Relaxed structures from a DFT study of randomly placed Al atoms on Mo sites in Mo2N (I41/amd); 3.1 per 100 lattice sites, or 5% of the Mo sites

They can include metastable forms, forms that only their symmetry keeps from distorting, and reference structures, such as a clean host or a free molecule. Many lattices were held, and may come from another functional. Learned potentials proposed many of the starting structures, and made any amorphous part.

A periodic cell (6 Al, 122 Mo and 64 N atoms), relaxed in PBEsol with the lattice free:
192
Lattice="-6.3181 -10.5345 -3.9891 10.5256 -6.3192 -3.9845 2.1069 -6.3186 11.9591" pbc="T T T"
N 4.207 -16.852 -7.878
Mo 2.105 -14.687 -6.141
N 4.191 -14.741 -5.954
Mo 4.214 -12.628 -5.917
Mo 4.193 -16.842 -5.807
Mo 2.17 -16.853 -4.055
N 2.096 -14.749 -4.06
Mo -2.131 -12.662 -4.054
Mo 6.34 -12.63 -4.066
N 6.316 -14.752 -3.97
Mo 2.099 -12.611 -4.004
Mo -4.211 -10.505 -3.957
N 2.084 -10.481 -4
N 6.29 -10.529 -4.034
Mo 8.444 -10.545 -3.961
Mo 6.383 -8.428 -4.023
Mo 4.201 -14.762 -3.853
Mo -0.005 -14.713 -3.821
Mo 4.189 -10.593 -3.805
N -2.115 -10.531 -3.844
Mo -0.032 -10.582 -3.738
Mo 8.43 -12.711 -2.162
Mo 0 -8.374 -2.199
Mo 8.427 -8.405 -2.154
N 6.349 -16.86 -2.094
Mo -4.221 -12.695 -2.058
Mo -0.003 -12.682 -2.124
Mo 4.226 -12.609 -2.104
Mo -4.226 -8.37 -2.084
Mo 4.214 -8.429 -2.136
Mo 4.213 -4.231 -2.112
N 2.114 -16.867 -1.979
Mo 4.239 -16.84 -1.95
Mo 2.08 -14.752 -1.976
N -2.102 -12.602 -1.97
N 6.337 -12.644 -1.977
N -2.115 -8.435 -2.016
N 2.104 -8.416 -2.026
Mo 6.357 -14.748 -1.879
N 2.114 -12.656 -1.911
Mo 2.154 -10.556 -1.91
Al -2.197 -10.521 -1.874
Mo 6.298 -10.512 -1.944
N 6.338 -8.417 -1.938
Mo -2.087 -6.339 -1.875
Mo 2.101 -6.287 -1.912
Mo 6.329 -6.316 -1.942
N 2.099 -4.176 -1.923
N 6.321 -4.198 -1.919
Mo -4.277 -10.519 -0.188
Mo 4.28 -10.51 -0.161
Mo 4.256 -6.328 -0.171
Mo 4.213 -14.732 -0.073
N 8.419 -12.637 -0.076
Al 0.061 -10.514 -0.139
N 0.033 -8.503 -0.06
N 8.404 -8.425 -0.073
Mo -0.054 -6.36 -0.113
Mo -0.003 -2.105 -0.099
Mo 4.202 -18.991 -0.048
Mo 6.304 -16.858 0.002
Mo -0.038 -14.723 -0.038
N -4.203 -12.61 0.036
N -0.005 -12.581 -0.013
N 4.194 -12.611 -0.019
Mo 8.446 -10.532 -0.002
Al 2.095 -8.402 0.039
N 4.169 -8.417 -0.041
N 0.008 -4.236 0.049
N 4.216 -4.23 -0.019
N 0.012 -16.86 0.082
Mo 2.127 -16.872 0.095
Mo -2.116 -12.706 0.15
Mo 6.306 -12.632 0.105
Mo -2.092 -8.356 0.112
Mo 6.28 -8.436 0.146
Mo 10.535 -8.408 0.083
N 4.215 -16.86 0.16
Mo 2.101 -12.692 0.163
Mo 2.103 -4.207 0.15
Mo 2.115 -14.708 1.837
Mo 6.315 -14.68 1.806
Mo 10.532 -10.551 1.819
N 0.005 -10.534 1.837
Mo 2.091 -19.013 1.902
Mo 6.304 -19.017 1.853
Mo -2.104 -14.726 1.859
Mo 2.104 -10.597 1.932
N 4.198 -10.544 1.914
Mo 6.304 -10.519 1.923
Mo 2.113 -6.281 1.905
N 4.215 -6.324 1.904
N 4.2 -18.901 2.025
N 4.214 -14.809 2.016
N 8.41 -14.761 1.981
Mo 8.411 -12.64 2.016
Mo -2.09 -10.524 1.974
Mo 8.369 -8.438 2.014
N 0.002 -6.305 1.972
Mo 6.317 -6.331 1.992
N -0.006 -2.096 1.984
N 0.019 -14.773 2.066
Mo -4.2 -12.65 2.121
Mo 0.02 -12.679 2.063
Mo 4.193 -12.679 2.076
N 8.423 -10.543 2.081
Mo -0.023 -8.424 2.068
Mo 4.234 -8.432 2.091
Mo 0.058 -4.196 2.136
Mo 4.2 -4.186 2.079
Mo -0.042 -16.857 2.152
Al 4.184 -16.85 2.174
Mo 10.533 -12.634 3.815
Al 2.115 -8.435 3.813
Mo 6.321 -8.429 3.819
Mo 6.32 -21.055 3.901
N 6.304 -18.948 3.945
N -2.1 -14.757 3.949
N 2.103 -14.764 3.917
N 6.302 -14.754 3.879
Mo 6.279 -12.654 3.94
Mo -2.102 -12.639 3.871
Mo 2.139 -12.642 3.895
Mo 0.009 -10.569 3.929
N 10.52 -10.554 3.901
Mo -2.074 -8.426 3.872
Mo 2.142 -4.233 3.884
N 2.095 -18.957 3.988
Mo 2.03 -16.854 4.022
Mo 6.375 -16.842 3.992
Mo 4.209 -10.633 4.009
N 6.316 -10.534 4.016
N 2.119 -6.334 4.016
Mo 4.23 -6.27 3.992
Mo 4.202 -18.946 4.14
Mo -4.215 -14.737 4.1
Mo 4.205 -14.721 4.135
Mo 8.427 -14.748 4.083
N -2.105 -10.539 4.069
N 2.109 -10.544 4.05
Mo 0.01 -6.273 4.061
Mo 0.002 -14.779 4.163
Mo 8.412 -10.521 4.154
Mo 4.203 -16.889 5.847
Mo 8.423 -16.819 5.843
Mo 4.203 -12.661 5.839
N 2.124 -8.435 5.793
N -2.131 -16.848 5.919
Mo -0.006 -12.654 5.918
Mo 8.432 -12.646 5.866
N 10.524 -12.639 5.898
Mo 0.034 -8.42 5.897
Mo 4.209 -8.433 5.943
N 6.309 -8.428 5.902
Mo -0.028 -16.858 6.008
Mo 2.055 -14.763 6.011
Mo -2.148 -14.737 6.049
Mo 6.36 -14.74 5.972
N -2.129 -12.62 5.952
N 2.106 -12.633 5.997
N 6.314 -12.64 6.03
Mo 10.544 -10.485 5.999
N 2.106 -4.218 5.99
Mo 2.124 -18.94 6.076
N 2.12 -16.843 6.127
N 6.3 -16.834 6.081
Mo 10.519 -14.743 6.122
Mo -2.049 -10.525 6.141
Mo 2.102 -10.535 6.114
Mo 6.316 -10.531 6.109
Mo 2.112 -6.322 6.086
Mo -0.003 -10.527 7.814
Mo 4.244 -6.32 7.831
Mo -0.068 -14.738 7.865
Al 4.219 -14.745 7.881
N 8.405 -12.645 7.936
Mo 4.188 -10.561 7.947
Mo 8.389 -10.543 7.945
Mo 2.099 -8.433 7.891
N 4.214 -12.672 7.957
Mo -2.103 -12.627 8.035
N 0.001 -12.633 8.005
Mo 10.536 -12.64 7.985
N -0.006 -8.424 8.002
N 4.198 -8.42 8.034
Mo 6.3 -8.431 7.998
Mo 2.11 -12.61 8.099
Mo 6.309 -12.572 8.115
Mo 2.085 -10.566 9.917
N -0.015 -10.521 9.895
Mo 2.09 -6.292 9.972
Mo 4.193 -8.42 10.114

A periodic cell (6 Al, 122 Mo and 64 N atoms), relaxed in PBEsol with the lattice free:
192
Lattice="-8.4312 4.2177 -7.9787 8.4184 4.2169 -7.9651 -0.0056 -12.6287 -7.9595" pbc="T T T"
N -0.007 -4.19 -23.809
N -0.033 -2.086 -21.926
Mo 0.004 -4.193 -21.73
Mo 2.102 -4.207 -20.024
Mo -2.089 -4.186 -19.929
N 2.087 -2.086 -19.903
Mo -4.23 -6.295 -19.795
Mo -0.032 -6.285 -19.814
Mo -0.01 -2.093 -19.835
Mo 0.004 2.105 -19.837
Mo -0.007 -4.23 -18.054
Mo 4.202 -4.174 -18.055
Mo -0.032 4.225 -18.072
Mo -4.248 -4.197 -17.971
N 2.097 0.004 -17.997
Mo -0.001 0.056 -18.046
Mo -2.14 -6.287 -17.868
N 2.097 -4.21 -17.934
Mo -2.167 -2.078 -17.917
Mo 2.05 -6.323 -17.836
N -2.122 -4.178 -17.847
Mo 2.143 -2.102 -17.814
N -2.123 0.013 -17.781
Mo -4.226 -6.305 -16.051
Mo 0.007 -6.28 -16.054
Mo -4.302 -2.074 -16.072
Al 0.019 -2.074 -16.116
Mo 4.237 -2.102 -16.06
Mo -0.016 6.309 -16.053
N 4.2 -4.201 -15.971
N -0.03 -0.025 -15.952
Mo 0.015 2.119 -16.022
N -0.029 4.226 -16.005
N -4.224 -8.403 -15.856
N -0.018 -8.419 -15.894
Mo 4.181 -6.309 -15.926
N -4.208 -4.185 -15.895
N -0.016 -4.168 -15.94
Mo 6.326 -4.2 -15.867
N -4.207 0.008 -15.924
Mo 2.107 0.095 -15.91
Mo 2.086 -8.37 -15.802
Mo -2.112 -4.27 -15.78
Mo 2.097 -4.26 -15.839
Al -2.119 0.037 -15.784
N 4.2 0.01 -15.774
Al 2.095 4.241 -15.812
Mo -2.126 4.253 -15.779
Mo 6.312 -6.312 -14.128
N -0.004 -2.088 -14.131
Mo 6.298 -2.142 -14.061
Mo -2.11 2.131 -14.063
Mo 2.097 2.127 -14.133
Mo -2.122 6.298 -14.082
Mo -6.339 -6.32 -14.031
N -4.232 -6.315 -13.954
Mo -2.12 -6.28 -14.034
N -0.013 -6.316 -13.963
Mo 2.089 -6.337 -14.032
Mo 2.089 -2.156 -13.989
Mo -6.337 -2.075 -14.001
N -4.22 -2.104 -14.007
Mo -2.104 -2.125 -13.993
N 4.199 -2.091 -13.989
N -0.018 6.343 -13.953
Mo 2.094 6.367 -14.047
Mo 4.172 -8.4 -13.933
Mo -0.004 -4.203 -13.867
Mo 4.188 -4.209 -13.878
N 0 2.105 -13.922
N 4.191 2.08 -13.949
Mo -0.02 4.216 -13.895
Mo -4.233 -8.405 -13.777
Mo 0.012 -8.419 -13.817
N 4.222 -6.324 -13.834
Mo -4.198 -4.199 -13.822
Mo -4.233 0.024 -13.774
Mo 0.018 0.012 -13.849
Al 4.188 0.007 -13.78
N -4.231 2.102 -13.771
Mo -2.084 4.212 -12.166
Mo 2.075 -8.421 -12.132
Mo -6.339 -4.198 -12.109
Mo -2.118 -4.196 -12.134
Mo 2.134 -4.199 -12.116
Mo -2.051 0.009 -12.056
N 2.099 2.122 -12.051
Mo -2.138 -8.405 -12.048
N 6.296 -6.316 -12.044
Mo -0.005 -2.057 -12.039
N 6.302 -2.105 -11.984
Mo -6.347 0.037 -11.984
Mo 6.342 -0.004 -11.978
N -2.117 2.122 -11.995
Mo 2.136 4.205 -11.995
N -2.13 6.327 -11.995
N 2.093 6.311 -11.957
N -2.1 -10.511 -11.912
N 2.11 -10.511 -11.891
Mo -4.226 -6.343 -11.853
N -2.112 -6.284 -11.943
Mo -0.005 -6.312 -11.872
N 2.113 -6.312 -11.934
Mo 6.308 -4.212 -11.905
N -6.309 -2.106 -11.904
Mo -4.211 -2.093 -11.932
N -2.101 -2.102 -11.895
N 2.084 -2.11 -11.874
Mo 4.178 -2.117 -11.869
Mo 2.06 0.029 -11.934
Mo 4.211 6.292 -11.94
Mo 4.205 -6.265 -11.754
Al -4.232 2.135 -11.789
Mo -0.019 2.092 -11.839
Mo 4.209 2.145 -11.828
Mo -4.21 0 -10.111
Mo 0.007 0.032 -10.098
Mo 4.203 0.004 -10.101
N -2.122 4.219 -10.082
Mo 4.215 4.164 -10.118
N 6.304 4.213 -10.052
N -2.117 -8.425 -9.975
Mo -0.004 -8.435 -9.968
N 2.088 -8.412 -10.047
N -2.108 -4.2 -10.045
N 2.082 -4.184 -10.036
Mo 4.179 -4.166 -10.037
N -2.105 -0.018 -9.96
Mo 2.089 2.097 -9.957
N -6.334 4.232 -10.034
Mo -0.027 4.224 -10.014
Mo -4.219 4.288 -9.991
Mo -2.121 -6.311 -9.856
Mo -4.218 -4.215 -9.908
Mo -0.004 -4.216 -9.948
Mo 6.315 -2.123 -9.898
N -6.328 -0.004 -9.858
N 6.297 -0.019 -9.884
Mo -2.093 2.098 -9.884
Mo 6.306 2.084 -9.893
N 2.104 4.204 -9.914
Mo -2.056 -10.527 -9.827
Mo 2.114 -10.52 -9.817
Mo 2.083 -6.298 -9.839
Mo -6.329 -2.078 -9.805
Mo -2.122 -2.098 -9.815
Mo 2.102 -2.086 -9.765
N 2.108 -0.004 -9.815
Mo -6.347 2.089 -9.847
Mo -0.008 -10.52 -8.07
Mo -0.013 -6.303 -8.079
Mo -4.175 -2.08 -8.071
Mo -4.195 2.108 -8.123
Mo -0.092 2.105 -8.133
Mo -0.061 -2.087 -8.032
N -4.228 0.026 -8.028
N 0.008 0.018 -8.021
N 4.2 0.014 -8.028
Mo 4.254 2.105 -8.017
Mo -6.33 4.202 -7.951
Mo -2.12 4.164 -7.989
N 4.202 4.213 -8.05
Mo 6.343 4.188 -7.96
N 0.01 -8.406 -7.87
Mo 2.104 -8.381 -7.947
Mo -2.127 -4.194 -7.944
N -0.016 -4.206 -7.867
Mo 2.117 -4.203 -7.936
Mo 4.182 -2.076 -7.909
Mo -2.108 -0.001 -7.868
Al 2.103 0.015 -7.805
Mo 2.093 -2.11 -6.098
Mo -2.122 -2.048 -6.098
N -4.232 2.118 -6.055
N -0.015 -6.317 -5.99
Mo -2.127 2.104 -6.042
N -0.016 2.104 -6.045
Mo 2.094 2.147 -6.021
N -0.011 -2.126 -5.942
Mo -4.18 -0.012 -5.9
Mo -0.036 -0.012 -5.904
Mo 4.221 -0.024 -5.902
N 4.209 2.117 -5.933
Mo 0.003 -8.417 -5.786
Mo 0.042 -4.213 -5.802
Mo -2.138 0.009 -4.174
Mo 2.059 0.001 -4.136
N -2.108 -2.09 -4.013
N 2.107 -2.066 -4.004
Mo 0.018 2.081 -3.95
Mo 0.009 -2.137 -3.859
Mo -0.012 0.001 -1.999

A periodic cell (6 Al, 122 Mo and 64 N atoms), relaxed in PBEsol with the lattice free:
192
Lattice="-8.4215 8.4185 0.0005 2.0998 2.0986 -11.964 -10.5282 -10.5245 -3.9985" pbc="T T T"
N -12.638 -4.215 -15.877
N -8.445 -8.435 -15.828
Mo -10.53 2.089 -14.209
Mo -10.531 -6.287 -14.139
Mo -6.327 -6.295 -14.12
Mo -14.747 -2.084 -14.11
Mo -6.324 -2.105 -14.069
N -8.43 -6.334 -13.97
N -12.659 -2.11 -14.011
Mo -8.412 -4.186 -13.887
Mo -4.235 -4.214 -13.913
Mo -10.551 -2.141 -13.908
N -4.201 -2.113 -13.858
Mo -8.4 -0.015 -13.914
N -12.616 2.093 -13.931
N -8.444 2.09 -13.899
Mo -12.583 -4.208 -13.8
N -8.413 -2.109 -13.816
Mo -12.65 0.002 -13.837
Mo -16.822 -0.007 -13.744
Mo -6.256 -4.219 -12.16
Mo -6.356 -0.02 -12.154
Mo -10.55 -4.229 -12.069
Mo -2.049 -0.033 -12.082
N -10.525 2.109 -12.106
Mo -6.337 4.169 -12.054
Mo -2.123 4.189 -12.064
N -10.547 6.286 -12.055
Mo -6.324 8.417 -12.065
N -10.508 -6.322 -12.042
N -6.327 -6.307 -12.015
N -14.727 -2.114 -12.03
N -6.313 -2.119 -11.981
Mo -14.67 -0.001 -12.039
Mo -10.549 0.037 -12.043
N -6.331 2.06 -12.033
N -2.126 2.07 -11.992
Mo -10.546 4.185 -11.993
Mo -4.206 6.324 -11.996
Al -8.419 -6.295 -11.889
Mo -12.586 -2.094 -11.922
Mo 0.012 2.041 -11.915
Mo -12.656 2.075 -11.851
Mo -8.418 6.308 -11.874
N -6.316 6.281 -11.915
Mo -4.219 -2.164 -11.777
N -10.5 -2.105 -11.797
Mo -8.425 2.108 -11.821
Mo -4.22 2.123 -11.842
Mo -8.441 -2.079 -11.73
Mo -4.208 4.154 -10.16
Mo -12.618 -4.28 -10.145
N -6.319 -4.23 -10.074
Mo -16.845 -0.023 -10.119
Mo -12.617 0.043 -10.134
N -6.303 0.003 -10.079
Mo -8.426 4.19 -10.133
Mo -8.421 8.386 -10.143
N -10.54 -4.2 -9.966
Mo -4.232 -4.223 -10.034
Mo -2.13 -2.11 -9.958
N -10.536 -0.025 -9.959
Mo -8.422 0.048 -10.047
Mo -4.214 -0.012 -9.977
N -2.093 0.009 -9.998
Mo -10.505 2.1 -9.996
N -6.308 4.237 -9.954
N -2.118 4.228 -9.983
N -6.32 8.424 -9.98
N -10.531 -8.432 -9.885
Mo -10.554 -6.311 -9.9
N -14.721 -4.212 -9.884
Mo -8.412 -4.235 -9.928
Mo -14.798 -2.12 -9.948
Mo -6.309 -2.112 -9.89
N -14.73 -0.017 -9.941
Mo -14.725 2.086 -9.876
Mo -6.318 2.129 -9.938
Mo -2.129 2.107 -9.903
N -10.517 4.211 -9.899
Al -10.556 -2.126 -9.798
Mo -6.34 6.321 -9.83
Mo -16.818 -2.099 -8.193
Mo -8.435 -6.338 -8.077
N -12.656 -4.21 -8.061
Mo -8.411 -2.114 -8.118
Mo -4.238 -2.12 -8.122
N -12.655 -0.021 -8.052
N -0.017 -0.011 -8.072
Mo -8.426 2.116 -8.064
Mo -4.206 2.125 -8.052
N -8.445 4.212 -8.059
N -4.229 4.216 -8.085
Mo -12.585 -6.305 -8.046
Mo -6.343 -4.221 -7.981
N -16.857 -0.022 -8.014
N -8.445 -0.009 -7.958
Mo -6.314 -0.011 -7.991
Mo -0.043 2.097 -7.979
Mo -8.409 6.309 -7.999
Mo -4.21 6.308 -7.968
N -4.228 -4.209 -7.928
Mo -12.67 -2.115 -7.894
N -4.229 -0.002 -7.892
Mo -2.132 0.045 -7.914
Mo -12.688 2.073 -7.927
Mo -6.324 4.23 -7.862
Mo -2.077 4.219 -7.901
Mo -6.315 8.399 -7.897
Mo -10.529 -8.35 -7.815
Mo -14.748 -4.185 -7.808
Mo -10.523 -4.24 -7.814
N -8.436 -4.221 -7.824
Mo -14.756 0.007 -7.846
Mo -10.533 0.01 -7.838
Mo -10.552 4.214 -7.829
Mo -6.341 -2.037 -6.182
Mo -10.523 -6.313 -6.105
N -16.847 -2.098 -6.101
Mo -14.752 -2.091 -6.071
Mo -2.142 -2.11 -6.07
Mo -10.526 -2.042 -6.129
Mo -14.761 2.044 -6.123
Mo -10.526 2.096 -6.131
Mo -6.322 2.128 -6.106
Mo -2.115 2.117 -6.131
Mo -6.325 6.318 -6.079
N -8.431 -6.277 -5.997
Mo -12.675 -4.182 -5.973
N -8.435 -2.129 -6.025
N -4.252 -2.114 -6.04
Mo 0.004 0.004 -5.992
N -8.429 2.089 -5.976
Mo -8.412 4.206 -5.975
Mo -4.2 4.222 -5.994
Mo -8.43 -8.391 -5.903
N -12.641 -6.286 -5.947
Mo -12.649 0.012 -5.946
Mo -8.412 -0.02 -5.869
N -4.216 2.097 -5.949
N -8.442 6.321 -5.908
Al -8.439 -4.2 -5.83
N -12.622 -2.082 -5.8
Mo -4.21 0 -5.819
N -12.65 2.095 -5.823
Mo -12.584 4.176 -5.818
Mo -6.322 4.214 -4.201
Al -10.538 -8.432 -4.065
N -6.342 -6.313 -4.059
Mo -14.815 -4.205 -4.132
N -10.526 -2.122 -4.064
N -6.301 -2.109 -4.106
Mo -14.845 0.002 -4.05
Mo -2.138 0.016 -4.106
N -10.485 2.103 -4.064
Mo -10.502 4.203 -4.088
N -10.547 -6.35 -3.992
Mo -10.531 -4.227 -3.958
Mo -6.348 -4.213 -3.994
Mo -16.866 -2.142 -3.985
N -14.738 -2.114 -3.996
Mo -4.176 -2.111 -3.952
Mo -10.433 -0.004 -4.028
Mo -6.307 -0.009 -4.046
N -6.277 2.129 -4.012
N -2.08 2.114 -4.047
N -10.492 6.329 -3.987
N -6.31 6.319 -3.983
Mo -12.624 -6.301 -3.855
Mo -8.439 -6.289 -3.876
Mo -8.43 -2.083 -3.896
Mo -8.405 2.068 -3.884
Al -12.633 -2.152 -3.819
Al -12.639 2.103 -3.845
Mo -4.191 2.081 -3.844
Mo -8.413 6.314 -3.829
Mo -4.213 -4.187 -2.184
Mo -8.415 -0.034 -2.154
Mo -4.203 0.011 -2.114
N -6.319 4.2 -2.125
Mo -6.304 -2.127 -2.022
N -6.32 -0.027 -1.959
N -2.102 0.003 -2.03
Mo -10.499 2.092 -1.952
N -10.538 4.196 -1.991
Mo -8.4 4.19 -2.036
Mo -4.233 4.213 -2.002
Mo -8.411 8.396 -1.985
Mo -6.302 2.085 -1.92
Mo -2.117 2.127 -1.95
Mo -10.506 6.3 -1.904
Mo -6.327 6.317 -1.892
